Relaxed structures from a DFT study of the intrinsic stacking fault on (111) in a random zinc-blende Ga0.5In0.5Sb alloy

They can include metastable forms and reference structures, such as a clean host or a free molecule. Learned potentials proposed many of the starting structures, and made any amorphous part.

The alloy (36 Ga, 36 In and 72 Sb atoms), relaxed in r2SCAN:
144
Lattice="13.46 -7.7711 0 0 15.5423 0 -2.2433 1.2952 22.0094" pbc="T T T"
Ga 6.725 -1.298 0.422
Ga 2.346 -1.226 0.444
Ga 4.475 2.531 0.446
In 11.147 -1.385 0.492
Ga 0.01 2.535 0.47
In 8.889 2.56 0.478
In 2.301 6.432 0.456
Ga 6.697 6.496 0.462
In 11.198 6.522 0.523
In 0.042 10.413 0.457
In 4.564 10.416 0.463
Ga 8.952 10.353 0.492
Sb 2.389 -1.229 3.14
Sb 4.527 2.469 3.13
Sb -0.035 2.59 3.128
Sb 6.779 -1.306 3.16
Sb 6.721 6.55 3.176
Sb 8.88 10.3 3.185
Sb 11.097 -1.257 3.308
Sb 9.062 2.501 3.312
Sb 11.073 6.39 3.343
Sb 2.362 6.586 3.272
Sb 4.606 10.362 3.304
Sb -0.068 10.465 3.273
Ga 6.787 -3.847 4.096
Ga 4.592 -0.026 4.07
In 2.264 3.886 4.108
In 6.753 3.881 4.131
Ga 4.565 7.824 4.106
Ga 8.915 7.779 4.125
In -0.009 15.489 4.131
In 11.157 -3.917 4.2
Ga 8.929 -0.013 4.191
Ga 11.188 3.848 4.197
In -0.023 7.807 4.209
In 2.281 11.699 4.176
Sb 6.884 -3.767 6.769
Sb 4.606 0.094 6.761
Sb 4.5 7.812 6.754
Sb 9.048 7.806 6.811
Sb 9.003 0.002 6.885
Sb 6.737 3.795 6.944
Sb 11.308 3.753 6.869
Sb 2.058 3.938 6.921
Sb 11.219 -3.928 7.028
Sb -0.125 7.698 7.026
Sb 2.154 11.741 6.98
Sb -0.106 15.447 6.955
In 4.545 -2.54 7.773
Ga 9.046 -2.539 7.758
In 2.226 1.262 7.766
Ga 6.802 1.267 7.763
In 4.427 5.186 7.776
In 9.053 5.152 7.823
Ga 11.207 9.035 7.801
In 6.76 9.144 7.771
Ga -0.079 12.912 7.82
Ga 11.189 1.259 7.857
Ga -0.094 5.182 7.887
In 2.212 9.054 7.867
Sb 9.114 -2.514 10.423
Sb 6.849 1.362 10.445
Sb 11.188 8.91 10.473
Sb -0.113 12.835 10.491
Sb 2.249 1.238 10.562
Sb 11.239 1.293 10.566
Sb -0.03 5.28 10.563
Sb 4.349 5.286 10.573
Sb 6.611 9.156 10.593
Sb 4.522 12.846 10.59
Sb 9.072 5.115 10.656
Sb 2.237 9.058 10.702
In 8.984 -5.138 11.448
Ga 11.225 -1.242 11.444
In 4.514 2.62 11.434
Ga 9.038 2.554 11.446
Ga -0.001 10.335 11.437
In 6.804 -1.28 11.46
In -0.043 2.588 11.489
Ga 11.256 6.425 11.453
Ga 2.169 6.49 11.494
In 6.728 6.483 11.47
Ga 4.429 10.362 11.538
In 2.187 14.133 11.483
Sb 11.122 -1.332 14.15
Sb 8.974 2.459 14.132
Sb 2.211 6.316 14.149
Sb 11.338 6.57 14.122
Sb 0.134 10.398 14.112
Sb 4.353 2.598 14.237
Sb 4.482 10.497 14.213
Sb 8.955 -5.006 14.271
Sb 6.795 -1.308 14.275
Sb -0.043 2.582 14.335
Sb 6.748 6.483 14.264
Sb 2.132 14.18 14.303
Ga 6.702 -3.826 15.118
Ga 11.207 -3.843 15.103
Ga 8.97 -0.036 15.11
In 11.263 3.899 15.05
In -0.011 7.754 15.081
In 4.42 7.794 15.12
In 9.034 7.859 15.104
Ga 0.02 0.018 15.163
In 4.449 -0.04 15.18
Ga 2.191 3.835 15.154
In 6.698 3.821 15.17
Ga 2.253 11.667 15.174
Sb 11.21 -3.828 17.757
Sb 0.145 -0.038 17.843
Sb 8.866 0.112 17.789
Sb 2.338 3.779 17.844
Sb 6.573 11.72 17.782
Sb 11.369 4.002 17.87
Sb 4.354 7.664 17.937
Sb 0.114 7.833 17.902
Sb 8.969 7.817 17.902
Sb 2.275 11.643 17.89
Sb 4.468 -0.031 17.993
Sb 6.605 3.819 17.989
In 11.307 -6.457 18.812
In 8.897 -2.555 18.765
Ga 2.291 1.268 18.803
Ga 6.652 1.272 18.787
In 11.222 1.341 18.765
Ga 4.419 5.136 18.846
In 0.066 5.158 18.801
In 8.965 5.158 18.77
Ga 2.279 9.097 18.796
In 6.626 9.089 18.804
Ga 0.113 12.993 18.772
Ga 4.451 12.967 18.799
Sb 4.624 -2.522 21.503
Sb 6.631 1.224 21.466
Sb 2.292 1.299 21.519
Sb 2.332 9.062 21.475
Sb 0.062 13.109 21.472
Sb 8.979 -2.777 21.607
Sb 11.198 1.266 21.577
Sb -0.009 5.027 21.633
Sb 4.34 5.24 21.556
Sb 8.929 5.194 21.564
Sb 6.613 9.128 21.635
Sb -2.122 1.32 21.651

The alloy (36 Ga, 36 In and 72 Sb atoms), relaxed in r2SCAN:
144
Lattice="13.46 -7.7711 0 0 15.5423 0 0 -2.5904 22.0113" pbc="T T T"
Ga 2.276 -1.362 0.398
Ga 6.704 -1.346 0.377
In 4.54 2.534 0.446
In 2.256 6.532 0.444
Ga 4.562 10.45 0.421
Ga 8.954 -5.156 0.516
In 13.395 -5.249 0.496
In 11.142 -1.312 0.525
Ga 8.941 2.605 0.474
In 6.794 6.518 0.472
Ga 11.218 6.471 0.531
In 0.006 10.406 0.498
Sb 6.76 -1.409 3.081
Sb 2.225 -1.312 3.072
Sb 4.618 10.435 3.122
Sb 9.01 -5.177 3.223
Sb 8.965 2.668 3.184
Sb 11.136 6.413 3.214
Sb 13.339 -5.142 3.313
Sb 11.309 -1.372 3.347
Sb 13.333 2.504 3.325
Sb 4.602 2.686 3.263
Sb 6.839 6.467 3.314
Sb 2.165 6.572 3.264
Ga 6.81 -3.891 4.069
In 4.504 -0.013 4.096
In 8.978 -0.006 4.123
Ga 6.801 3.929 4.111
Ga 11.171 3.885 4.124
Ga 9.026 7.802 4.108
In 2.236 11.61 4.132
In 13.432 -7.809 4.186
Ga 11.18 -3.891 4.213
Ga 13.442 -0.028 4.21
In 2.222 3.915 4.206
In 4.513 7.817 4.159
Sb 6.836 -3.781 6.761
Sb 6.737 3.92 6.758
Sb 11.296 3.914 6.809
Sb 9.125 7.887 6.778
Sb 11.249 -3.883 6.9
Sb 8.97 -0.093 6.937
Sb 4.295 0.049 6.912
Sb 0.094 7.643 6.878
Sb 0.012 -0.043 7.02
Sb 2.121 3.811 7.024
Sb 4.394 7.858 6.966
Sb 2.136 11.566 6.955
Ga 11.295 -6.429 7.755
In 4.461 -2.617 7.778
Ga 9.038 -2.618 7.761
In 6.661 1.294 7.777
In 11.289 1.263 7.82
Ga 13.449 5.152 7.801
In 9.003 5.25 7.766
Ga 2.169 9.032 7.821
In 6.781 9.122 7.765
Ga 13.438 -2.627 7.858
Ga 2.151 1.298 7.894
In 4.452 5.174 7.866
Sb 11.359 -6.4 10.422
Sb 9.088 -2.521 10.443
Sb 13.429 5.03 10.473
Sb 2.136 8.958 10.49
Sb 4.487 -2.64 10.572
Sb 2.214 1.397 10.573
Sb 6.585 1.395 10.574
Sb 0.026 5.179 10.564
Sb 8.852 5.271 10.587
Sb 6.759 8.965 10.584
Sb 11.307 1.234 10.652
Sb 4.474 5.176 10.702
In 6.757 -1.268 11.447
Ga 11.284 -1.331 11.43
Ga 2.238 6.458 11.436
In 11.223 6.519 11.449
Ga 0.039 10.31 11.439
In 9.044 -5.167 11.45
In 2.195 -1.296 11.502
Ga 0.007 2.643 11.452
Ga 4.416 2.608 11.504
In 8.96 2.599 11.467
Ga 6.669 6.476 11.528
In 4.433 10.255 11.494
Sb 11.235 -1.435 14.111
Sb 2.372 6.519 14.11
Sb 0.129 10.448 14.105
Sb 13.366 -5.227 14.161
Sb 4.467 2.426 14.162
Sb 6.724 6.601 14.203
Sb 9.04 -5.205 14.266
Sb 2.204 -1.314 14.35
Sb 6.606 -1.3 14.251
Sb 8.974 2.591 14.261
Sb 11.198 6.637 14.272
Sb 4.39 10.3 14.314
Ga 13.447 -7.743 15.116
Ga 11.206 -3.922 15.101
In 8.968 -0.077 15.146
In 2.239 3.872 15.064
In 11.274 3.949 15.071
In 0.042 7.79 15.063
Ga 8.94 7.819 15.107
In 6.712 -3.932 15.215
Ga 4.442 -0.061 15.164
In 6.663 3.915 15.161
Ga 4.5 7.781 15.155
Ga 2.263 11.66 15.17
Sb 13.445 -7.728 17.772
Sb 11.092 -3.753 17.778
Sb 8.805 7.828 17.77
Sb 4.595 -0.116 17.851
Sb 11.207 3.902 17.865
Sb 2.367 3.97 17.88
Sb 4.519 7.759 17.863
Sb 0.134 7.906 17.889
Sb 2.378 11.595 17.85
Sb 6.735 -3.921 18.036
Sb 8.894 -0.073 17.96
Sb 6.608 3.802 17.988
In 11.121 -6.42 18.716
In 2.313 1.293 18.746
In 0.001 5.23 18.722
Ga 4.526 -2.645 18.793
Ga 6.718 1.234 18.788
Ga 4.511 5.243 18.821
In 8.919 5.211 18.823
Ga 2.363 9.076 18.789
Ga 6.684 9.06 18.808
In 0.063 12.938 18.802
Ga 8.906 -2.584 18.859
In 11.202 1.285 18.858
Sb 11.088 -6.531 21.548
Sb 4.471 -2.724 21.496
Sb 13.392 -2.576 21.525
Sb 6.817 1.274 21.472
Sb 4.53 5.344 21.507
Sb 6.78 9.048 21.522
Sb 2.359 9.086 21.503
Sb 8.856 -2.529 21.564
Sb 2.233 1.27 21.561
Sb 0.019 12.784 21.636
Sb 11.107 1.359 21.675
Sb 9.119 5.284 21.653

The alloy (36 Ga, 36 In and 72 Sb atoms), relaxed in r2SCAN:
144
Lattice="13.46 -7.7711 0 0 15.5423 0 2.2433 1.2952 22.0118" pbc="T T T"
Ga 6.801 -1.222 0.382
Ga 4.506 2.519 0.411
Ga 8.935 2.532 0.444
In 6.751 6.426 0.429
In 4.48 10.42 0.405
Ga 13.453 -5.188 0.527
In 9.042 -5.112 0.507
Ga 11.197 -1.288 0.533
In 13.437 2.595 0.501
In 2.199 6.412 0.461
Ga 11.211 6.522 0.539
In 2.234 14.27 0.463
Sb 6.858 -1.227 3.095
Sb 8.99 2.471 3.132
Sb 4.461 2.567 3.081
Sb 13.371 -5.243 3.212
Sb 11.256 -1.296 3.234
Sb 11.22 6.568 3.231
Sb 4.398 10.455 3.231
Sb 13.577 2.517 3.33
Sb 2.14 6.512 3.287
Sb 6.828 6.574 3.252
Sb 9.082 10.372 3.34
Sb 2.108 14.147 3.299
Ga 11.272 -3.851 4.129
In 4.473 -0.062 4.115
Ga 9.046 -0.022 4.079
In 6.73 3.88 4.109
In 11.237 3.874 4.117
Ga 9.031 7.824 4.107
Ga 13.429 7.777 4.139
In 6.738 11.707 4.149
Ga 13.44 -0.006 4.194
In 2.209 3.85 4.178
In 4.462 7.809 4.208
Ga 2.233 11.628 4.214
Sb 11.371 -3.773 6.795
Sb 9.076 0.091 6.768
Sb 8.972 7.806 6.756
Sb 13.549 7.803 6.818
Sb 4.376 -0.095 6.945
Sb 13.497 0.002 6.886
Sb 11.221 3.787 6.933
Sb 6.538 3.936 6.921
Sb 2.344 11.531 6.879
Sb 2.255 3.845 7.014
Sb 4.366 7.704 7.025
Sb 6.63 11.743 6.958
In 9.018 -2.547 7.773
Ga 13.541 -2.542 7.755
Ga 2.239 1.27 7.805
In 6.702 1.262 7.774
Ga 11.283 1.26 7.753
In 13.536 5.147 7.818
In 8.911 5.178 7.771
In 11.244 9.128 7.766
Ga 4.413 12.919 7.828
Ga 4.393 5.187 7.887
Ga 2.22 9.031 7.856
In 6.696 9.064 7.875
Sb 13.6 -2.519 10.419
Sb 11.327 1.355 10.435
Sb 2.213 1.142 10.475
Sb 4.38 12.838 10.496
Sb 8.995 -2.701 10.592
Sb 6.73 1.24 10.569
Sb 4.455 5.283 10.563
Sb 8.827 5.28 10.568
Sb 2.265 9.065 10.561
Sb 11.094 9.146 10.59
Sb 13.552 5.117 10.651
Sb 6.721 9.064 10.711
In 11.284 -1.289 11.449
In 9.001 2.618 11.439
Ga 13.519 2.552 11.421
Ga 2.249 6.528 11.436
Ga 4.479 10.338 11.445
Ga 2.286 14.193 11.442
In 13.463 -5.142 11.451
In 6.674 -1.403 11.505
In 4.44 2.591 11.491
Ga 6.655 6.494 11.498
In 11.204 6.475 11.47
Ga 8.922 10.358 11.548
Sb 13.463 2.454 14.1
Sb 2.152 6.435 14.138
Sb 4.616 10.404 14.121
Sb 2.386 14.333 14.109
Sb 8.854 2.606 14.245
Sb 6.706 6.322 14.155
Sb 8.985 10.49 14.226
Sb 13.445 -5.016 14.276
Sb 6.636 -1.35 14.326
Sb 11.285 -1.318 14.266
Sb 4.45 2.582 14.335
Sb 11.229 6.475 14.263
In 2.269 11.666 15.049
Ga 11.201 -3.826 15.148
Ga 13.456 -0.036 15.077
Ga 6.681 3.837 15.149
Ga 2.235 3.926 15.093
In 4.471 7.753 15.074
In 13.532 7.833 15.067
Ga 4.511 0.024 15.178
In 8.96 -0.027 15.199
In 11.212 3.816 15.177
In 8.912 7.791 15.157
Ga 6.75 11.665 15.159
Sb 13.353 0.125 17.749
Sb 2.231 3.943 17.745
Sb 11.078 -3.808 17.822
Sb 6.823 3.777 17.835
Sb 4.619 -0.034 17.86
Sb 4.578 7.824 17.895
Sb 13.466 7.774 17.86
Sb 6.761 11.636 17.861
Sb 2.344 11.767 17.871
Sb 8.987 -0.011 18.016
Sb 11.136 3.812 17.998
Sb 8.846 7.657 17.979
Ga 4.572 12.961 18.695
Ga 8.922 -2.564 18.785
In 13.416 -2.508 18.773
In 2.293 1.318 18.8
Ga 6.787 1.267 18.798
Ga 11.189 1.279 18.844
In 4.545 5.148 18.798
Ga 8.935 5.091 18.823
In 2.229 9.105 18.769
Ga 6.736 9.091 18.779
In 11.161 9.075 18.779
In 13.448 5.175 18.901
Sb 6.714 9.06 21.449
Sb 4.442 12.977 21.366
Sb 9.018 -2.458 21.48
Sb 6.824 1.316 21.508
Sb 11.285 1.285 21.549
Sb 8.953 5.03 21.523
Sb 15.597 -6.401 21.636
Sb 13.603 -2.491 21.621
Sb 15.569 1.241 21.585
Sb 4.495 5 21.631
Sb 11.316 9.062 21.599
Sb 13.332 5.262 21.726

The alloy (36 Ga, 36 In and 72 Sb atoms), relaxed in r2SCAN:
144
Lattice="13.46 -7.7711 0 0 15.5423 0 0 -2.5904 22.0113" pbc="T T T"
Ga 8.905 -2.62 0.422
Ga 4.55 -2.539 0.395
Ga 2.264 1.272 0.416
Ga 6.724 1.27 0.384
In 4.544 5.12 0.416
In 2.25 9.1 0.393
In 0.026 13.033 0.436
Ga 11.201 -6.445 0.508
In 13.381 -2.652 0.49
In 11.154 1.288 0.535
Ga 8.981 5.17 0.504
In 6.779 9.099 0.483
Sb 4.607 -2.684 3.11
Sb 8.979 -2.668 3.128
Sb 2.217 1.28 3.075
Sb 6.774 1.417 3.084
Sb 11.145 -6.386 3.2
Sb 4.593 5.137 3.242
Sb 9.003 5.217 3.217
Sb 2.149 8.951 3.215
Sb 13.322 -2.543 3.314
Sb 13.377 5.138 3.255
Sb 6.826 9.116 3.316
Sb 11.313 1.359 3.359
Ga 6.802 3.918 4.048
Ga 6.816 -3.876 4.098
In 4.513 0.002 4.058
In 8.982 -0.017 4.119
Ga 9.023 7.8 4.096
In 2.249 11.602 4.147
In 13.421 -7.756 4.181
Ga 11.156 -3.871 4.152
Ga 13.445 -0.023 4.193
In 2.219 3.882 4.162
Ga 11.198 3.913 4.152
In 4.504 7.777 4.191
Sb 6.74 3.904 6.719
Sb 6.838 -3.777 6.795
Sb 11.313 3.924 6.843
Sb 9.123 7.868 6.783
Sb 11.235 -3.877 6.869
Sb 8.982 -0.11 6.946
Sb 4.298 0.063 6.89
Sb 0.107 7.644 6.874
Sb 0.007 -0.012 7.026
Sb 2.116 3.798 6.998
Sb 4.389 7.831 7.001
Sb 2.133 11.563 6.976
Ga 11.28 -6.419 7.755
In 4.457 -2.602 7.779
Ga 9.042 -2.625 7.788
Ga 13.434 -2.632 7.836
In 6.671 1.287 7.77
In 11.299 1.259 7.824
In 8.993 5.233 7.774
Ga 13.458 5.177 7.816
Ga 2.171 9.029 7.842
In 6.781 9.111 7.771
Ga 2.158 1.302 7.894
In 4.456 5.138 7.866
Sb 11.349 -6.394 10.421
Sb 9.095 -2.527 10.464
Sb 13.434 5.041 10.487
Sb 0.026 5.177 10.546
Sb 2.135 8.955 10.505
Sb 4.485 -2.636 10.574
Sb 2.217 1.397 10.57
Sb 6.589 1.396 10.567
Sb 8.846 5.26 10.594
Sb 6.757 8.959 10.592
Sb 11.315 1.23 10.658
Sb 4.476 5.164 10.703
In 6.758 -1.264 11.441
Ga 11.293 -1.332 11.438
Ga 0.006 2.647 11.434
Ga 2.238 6.449 11.434
In 11.215 6.522 11.445
Ga 0.041 10.316 11.449
In 9.039 -5.172 11.472
In 2.201 -1.288 11.513
Ga 4.417 2.602 11.507
In 8.966 2.589 11.475
Ga 6.667 6.472 11.535
In 4.433 10.259 11.498
Sb 13.363 -5.213 14.138
Sb 11.24 -1.431 14.12
Sb 2.372 6.518 14.108
Sb 0.134 10.458 14.116
Sb 6.603 -1.285 14.245
Sb 4.468 2.431 14.163
Sb 6.724 6.601 14.211
Sb 9.03 -5.203 14.288
Sb 8.989 2.586 14.269
Sb 11.191 6.648 14.269
Sb 4.384 10.307 14.32
Sb 2.207 -1.296 14.356
Ga 13.442 -7.722 15.089
Ga 11.206 -3.923 15.1
In 2.234 3.869 15.063
In 11.282 3.962 15.079
In 0.048 7.795 15.068
Ga 8.936 7.818 15.134
In 6.7 -3.914 15.211
In 8.968 -0.084 15.159
Ga 4.446 -0.048 15.177
In 6.674 3.907 15.152
Ga 4.497 7.781 15.156
Ga 2.265 11.681 15.182
Sb 13.443 -7.703 17.737
Sb 11.097 -3.777 17.777
Sb 8.801 7.815 17.803
Sb 4.601 -0.104 17.869
Sb 11.222 3.903 17.873
Sb 2.354 3.95 17.88
Sb 4.512 7.751 17.863
Sb 0.141 7.896 17.895
Sb 2.378 11.623 17.866
Sb 6.714 -3.906 18.029
Sb 8.888 -0.105 17.975
Sb 6.618 3.777 17.975
In 11.127 -6.437 18.739
In 13.455 -2.551 18.726
Ga 4.524 -2.615 18.832
Ga 6.731 1.226 18.822
In 2.307 1.279 18.764
In 11.196 1.271 18.823
Ga 4.514 5.213 18.782
In 8.916 5.18 18.828
Ga 2.365 9.098 18.768
Ga 6.668 9.081 18.786
In 0.062 12.989 18.788
Ga 8.911 -2.628 18.856
Sb 4.527 5.173 21.437
Sb 6.716 -6.396 21.472
Sb 8.885 -2.681 21.545
Sb 4.478 -2.568 21.535
Sb 13.413 -2.607 21.52
Sb 6.867 1.212 21.503
Sb 2.369 9.18 21.45
Sb 13.451 -10.181 21.607
Sb 11.049 -6.54 21.569
Sb 2.23 1.181 21.574
Sb 11.149 1.351 21.621
Sb 9.087 5.116 21.65

The alloy (36 Ga, 36 In and 72 Sb atoms), relaxed in r2SCAN:
144
Lattice="13.46 -7.7711 0 0 15.5423 0 2.2433 1.2952 22.0122" pbc="T T T"
Ga 4.503 -2.545 0.349
Ga 8.919 -2.591 0.449
Ga 6.741 1.226 0.407
In 4.524 5.122 0.359
In 2.251 9.128 0.435
In 6.773 9.082 0.441
In 13.404 -2.641 0.5
Ga 2.259 1.263 0.46
In 11.148 1.257 0.491
Ga 8.977 5.183 0.454
Ga 11.224 9.086 0.537
In 0.067 13.041 0.49
Sb 4.392 12.832 3.045
Sb 6.849 1.196 3.121
Sb 2.165 1.255 3.136
Sb 8.999 5.298 3.139
Sb 9.064 -2.545 3.161
Sb 4.444 5.19 3.17
Sb 11.259 9.114 3.238
Sb 13.384 -2.502 3.324
Sb 11.232 1.207 3.308
Sb 13.582 5.255 3.328
Sb 6.817 9.019 3.26
Sb 2.11 9.132 3.276
Ga 11.228 -3.847 4.106
In 4.473 -0.082 4.078
Ga 9.035 -0.035 4.112
In 6.739 3.879 4.096
In 11.244 3.902 4.144
Ga 9.043 7.813 4.053
Ga 13.471 7.807 4.127
Ga 2.258 11.649 4.15
In 6.742 11.692 4.109
Ga 13.438 0.023 4.215
In 2.204 3.863 4.202
In 4.442 7.801 4.202
Sb 8.98 7.798 6.724
Sb 11.333 -3.78 6.791
Sb 9.067 0.083 6.807
Sb 13.564 7.819 6.823
Sb 2.364 11.537 6.843
Sb 4.362 -0.102 6.924
Sb 13.504 0.017 6.912
Sb 6.546 3.939 6.922
Sb 6.623 11.734 6.937
Sb 11.236 3.795 6.965
Sb 2.247 3.853 7.041
Sb 4.357 7.692 7.028
In 8.997 -2.557 7.798
Ga 13.516 -2.542 7.754
Ga 2.245 1.277 7.82
In 6.683 1.261 7.772
Ga 11.281 1.263 7.775
In 8.917 5.183 7.779
In 13.563 5.156 7.817
In 11.24 9.121 7.767
Ga 4.418 12.92 7.821
Ga 4.397 5.182 7.9
Ga 2.23 9.047 7.861
In 6.699 9.053 7.852
Sb 13.589 -2.516 10.421
Sb 2.221 1.147 10.488
Sb 11.331 1.357 10.455
Sb 4.382 12.84 10.489
Sb 8.992 -2.704 10.612
Sb 6.72 1.244 10.569
Sb 4.458 5.285 10.574
Sb 8.833 5.285 10.575
Sb 2.271 9.074 10.562
Sb 11.093 9.143 10.589
Sb 13.565 5.117 10.653
Sb 6.722 9.059 10.694
In 13.46 -5.141 11.448
In 8.995 2.618 11.437
Ga 13.527 2.554 11.436
Ga 2.244 6.533 11.429
Ga 4.487 10.341 11.438
Ga 2.291 14.196 11.448
In 6.668 -1.399 11.502
In 11.28 -1.287 11.468
In 4.441 2.597 11.514
Ga 6.66 6.495 11.502
In 11.214 6.474 11.475
Ga 8.915 10.348 11.545
Sb 13.472 2.448 14.117
Sb 2.141 6.437 14.133
Sb 4.617 10.402 14.112
Sb 2.379 14.338 14.113
Sb 8.846 2.596 14.244
Sb 6.711 6.317 14.159
Sb 8.97 10.477 14.221
Sb 13.43 -5.019 14.273
Sb 6.619 -1.354 14.32
Sb 11.271 -1.319 14.286
Sb 11.23 6.469 14.27
Sb 4.445 2.588 14.357
Ga 11.179 -3.837 15.138
Ga 13.45 -0.044 15.102
Ga 2.218 3.93 15.089
In 4.472 7.749 15.054
In 13.528 7.837 15.083
In 2.283 11.673 15.053
Ga 4.506 0.025 15.183
In 8.935 -0.034 15.207
Ga 6.689 3.836 15.168
In 11.209 3.804 15.167
In 8.916 7.785 15.17
Ga 6.745 11.666 15.158
Sb 2.218 3.955 17.738
Sb 11.048 -3.825 17.809
Sb 13.351 0.106 17.781
Sb 4.623 -0.028 17.864
Sb 6.847 3.785 17.861
Sb 4.601 7.829 17.87
Sb 13.474 7.785 17.877
Sb 6.764 11.647 17.862
Sb 2.379 11.779 17.876
Sb 8.95 -0.017 18.024
Sb 11.145 3.796 17.985
Sb 8.863 7.663 17.997
In 2.253 9.108 18.725
Ga 4.598 12.98 18.733
Ga 8.917 -2.565 18.81
In 13.372 -2.548 18.771
In 2.31 1.335 18.791
Ga 6.765 1.281 18.835
Ga 11.154 1.259 18.822
Ga 8.975 5.101 18.838
In 4.547 5.155 18.754
Ga 6.748 9.107 18.771
In 11.17 9.078 18.813
In 13.46 5.161 18.859
Sb 6.746 9.068 21.422
Sb 4.592 13.056 21.404
Sb 8.962 -2.498 21.504
Sb 11.128 1.196 21.499
Sb 6.716 1.321 21.544
Sb 9.105 5.071 21.522
Sb 2.223 9.054 21.519
Sb 13.301 -2.655 21.609
Sb 2.244 1.467 21.612
Sb 4.463 5.041 21.563
Sb 11.348 9.017 21.629
Sb 13.421 5.239 21.664

The alloy (36 Ga, 36 In and 72 Sb atoms), relaxed in r2SCAN:
144
Lattice="13.46 -7.7711 0 0 15.5423 0 -2.2433 1.2952 22.009" pbc="T T T"
In 13.39 -2.665 0.419
Ga 8.887 -2.582 0.434
Ga 4.55 -2.51 0.405
Ga 6.73 1.23 0.391
In 4.543 5.145 0.429
In 2.29 9.116 0.421
In 0.025 13.016 0.421
Ga 2.303 1.253 0.498
In 11.112 1.287 0.496
Ga 8.991 5.17 0.492
In 6.773 9.096 0.495
Ga 11.188 9.07 0.478
Sb 4.596 -2.546 3.13
Sb 8.885 -2.508 3.146
Sb 6.753 1.213 3.106
Sb 2.377 1.195 3.183
Sb -0.045 5.167 3.219
Sb 9.065 5.245 3.199
Sb 2.354 9.02 3.249
Sb 11.123 9.027 3.152
Sb -0.081 12.817 3.232
Sb 11.07 1.334 3.316
Sb 4.54 5.322 3.253
Sb 6.762 9.119 3.335
Ga 6.764 -3.823 4.082
Ga 4.597 -0.03 4.062
Ga 8.909 -0.004 4.139
In 2.269 3.881 4.132
In 6.784 3.862 4.117
Ga 4.554 7.832 4.131
Ga 8.978 7.778 4.116
In -0.021 15.483 4.123
In 11.13 -3.894 4.185
Ga 11.174 3.868 4.15
In -0.028 7.799 4.197
In 2.306 11.674 4.157
Sb 6.864 -3.764 6.772
Sb 4.607 0.091 6.769
Sb 11.312 3.764 6.842
Sb 4.484 7.807 6.784
Sb 9.082 7.791 6.816
Sb 8.997 0 6.859
Sb 6.764 3.77 6.943
Sb 2.056 3.942 6.948
Sb 11.199 -3.912 7.029
Sb -0.127 7.698 7.025
Sb 2.16 11.734 6.974
Sb -0.125 15.457 6.957
In 4.535 -2.539 7.797
Ga 9.025 -2.532 7.759
In 2.219 1.258 7.766
Ga 6.805 1.251 7.776
Ga 11.183 1.265 7.831
In 9.065 5.144 7.839
In 4.447 5.168 7.778
In 6.772 9.132 7.753
Ga 11.204 9.053 7.823
Ga -0.076 12.917 7.806
Ga -0.105 5.186 7.894
In 2.201 9.056 7.891
Sb 9.104 -2.509 10.424
Sb 11.236 1.297 10.544
Sb 6.85 1.355 10.456
Sb 11.187 8.922 10.491
Sb -0.111 12.835 10.48
Sb 2.241 1.238 10.563
Sb -0.036 5.283 10.57
Sb 4.354 5.281 10.576
Sb 6.614 9.153 10.58
Sb 4.513 12.846 10.61
Sb 9.072 5.116 10.667
Sb 2.229 9.058 10.719
Ga 11.218 -1.235 11.436
In 4.512 2.614 11.434
Ga 9.044 2.551 11.441
Ga 11.264 6.425 11.446
Ga -0.012 10.338 11.438
In 8.975 -5.132 11.456
In 6.798 -1.284 11.478
In -0.04 2.594 11.507
Ga 2.171 6.486 11.497
In 6.727 6.486 11.477
Ga 4.433 10.353 11.537
In 2.179 14.138 11.495
Sb 11.121 -1.33 14.141
Sb 8.995 2.452 14.123
Sb 11.355 6.567 14.114
Sb 0.128 10.397 14.113
Sb 4.36 2.591 14.236
Sb 2.222 6.314 14.156
Sb 4.486 10.479 14.213
Sb 8.951 -5.009 14.279
Sb 6.794 -1.318 14.293
Sb 6.756 6.477 14.27
Sb 2.135 14.185 14.314
Sb -0.035 2.587 14.354
Ga 6.691 -3.838 15.137
Ga 11.201 -3.837 15.1
Ga 8.97 -0.038 15.109
In 6.718 3.806 15.148
In 11.266 3.905 15.069
In -0.011 7.749 15.074
In 4.431 7.782 15.149
In 9.05 7.85 15.089
Ga 0.02 0.023 15.18
In 4.451 -0.039 15.2
Ga 2.207 3.836 15.167
Ga 2.256 11.664 15.152
Sb 11.194 -3.808 17.753
Sb 8.863 0.114 17.785
Sb 6.548 11.707 17.804
Sb 0.13 -0.029 17.863
Sb 2.36 3.784 17.858
Sb 11.359 4.019 17.894
Sb 0.1 7.832 17.895
Sb 8.988 7.807 17.884
Sb 2.268 11.642 17.857
Sb 4.459 -0.024 18.015
Sb 6.634 3.793 17.963
Sb 4.365 7.653 17.972
In 11.293 -6.426 18.815
In 8.868 -2.547 18.753
Ga 2.277 1.276 18.815
Ga 6.658 1.261 18.81
In 11.214 1.353 18.758
Ga 4.481 5.105 18.849
In 0.072 5.153 18.776
In 8.949 5.164 18.799
Ga 2.267 9.101 18.763
In 6.657 9.066 18.808
Ga 0.125 12.989 18.767
Ga 4.417 12.97 18.799
Sb 2.291 9.064 21.412
Sb 0.139 13.072 21.449
Sb 4.466 -2.506 21.492
Sb 6.631 1.202 21.485
Sb 2.238 1.321 21.515
Sb 4.618 5.081 21.542
Sb 11.235 -6.294 21.641
Sb 8.78 -2.658 21.585
Sb 11.184 1.304 21.556
Sb 0.012 5.037 21.59
Sb 8.904 5.235 21.592
Sb 6.825 8.996 21.625
